Relaxed crystal structures

ScZr2Sb (Cmcm), relaxed in r2SCAN:
{"group": "Cmcm", "cell": {"a": 4.257, "b": 20.637, "c": 4.276}, "sites": [["Sc", "4c", 0, 0.1912, 0.25], ["Zr", "4c", 0, 0.5569, 0.25], ["Zr", "4c", 0, 0.943, 0.25], ["Sb", "4c", 0, 0.3323, 0.25]]}

ScZr2Sb (I-4), relaxed in r2SCAN:
{"group": "I-4", "cell": {"a": 11.412, "c": 5.725}, "sites": [["Zr", "8g", 0.0826, 0.1022, 0.2149], ["Sc", "8g", 0.351, 0.0273, 0.9821], ["Zr", "8g", 0.1822, 0.2163, 0.7614], ["Sb", "8g", 0.2947, 0.0354, 0.4807]]}
